Relaxed structures: R-3c NaNO3(0001) on P42/mnm GeO2(101)

2 cells of NaNO3(0001) on 2 of GeO2(101), with [11-20] along [10-1]; the film is strained by +4.4% and +0.9% in the plane and −3.7% along its normal. The learned potential PET-MAD placed the film on the substrate, for up to three pairs of terminations. DFT then relaxed up to 6 Å on each side of the interface, with the rest of the substrate held and the rest of the film rigid, and the same atoms of each slab alone.

The strained slab of R-3c NaNO3(0001) alone (14 N, 14 Na and 42 O atoms), relaxed in r2SCAN+rVV10:
70
Lattice="0 5.2558 0 -8.7991 0 0 0 0 32" pbc="T T F"
O -1.584 5.093 6.936
N -2.77 4.707 7.019
O -3.7 0.298 7.081
O -3.045 3.485 7.059
Na -1.599 1.938 8.011
Na -5.455 4.607 8.254
O -7.563 3.953 9.182
O -8.672 0.564 9.319
N -8.652 4.57 9.334
O -5.369 1.4 9.45
O -0.906 3.918 9.503
N -4.273 1.99 9.611
O -3.213 1.338 9.694
O -4.248 3.239 9.684
Na -7.296 2.014 10.697
Na -2.749 4.598 10.88
O -6.903 5.249 12.017
O -1.342 0.762 12.13
O -0.281 2.654 12.123
O -5.824 3.369 12.116
N -5.818 4.621 12.082
O -4.733 5.248 12.111
N -1.357 2.014 12.151
O -2.444 2.63 12.201
Na -4.347 1.997 13.444
Na -8.747 4.625 13.444
O -2.889 0.629 14.723
O -6.206 1.346 14.726
O -8.342 1.363 14.724
N -7.274 1.998 14.724
O -7.289 3.257 14.723
O -3.943 3.99 14.724
O -1.806 3.974 14.726
N -2.874 4.626 14.724
Na -1.412 1.994 16.006
Na -5.812 4.622 16.006
O -7.684 0.003 17.284
O -1.02 0.021 17.29
O -4.338 0.737 17.282
N -4.352 1.997 17.286
O -5.419 2.649 17.29
O -3.284 2.631 17.284
O -8.738 3.365 17.282
N -8.752 4.625 17.286
Na -7.28 1.997 18.566
Na -2.881 4.625 18.566
O -4.78 4.007 19.828
O -5.9 0.605 19.89
O -2.493 1.361 19.911
N -1.416 1.997 19.936
O -1.422 3.247 19.907
O -6.942 3.963 19.898
N -5.872 4.612 19.871
O -0.327 1.38 19.992
Na -4.476 2.018 21.124
Na -8.74 4.604 21.284
O -4.004 0.051 22.356
O -3.022 3.381 22.353
N -2.963 4.626 22.422
O -6.319 2.671 22.515
O -1.849 5.186 22.564
O -7.393 0.794 22.687
N -7.385 2.043 22.675
O -8.459 2.682 22.825
Na -1.757 1.988 23.697
Na -5.683 4.687 23.953
O -3.478 1.172 24.975
N -4.47 1.942 25.013
O -4.293 3.179 24.972
O -5.624 1.466 25.069
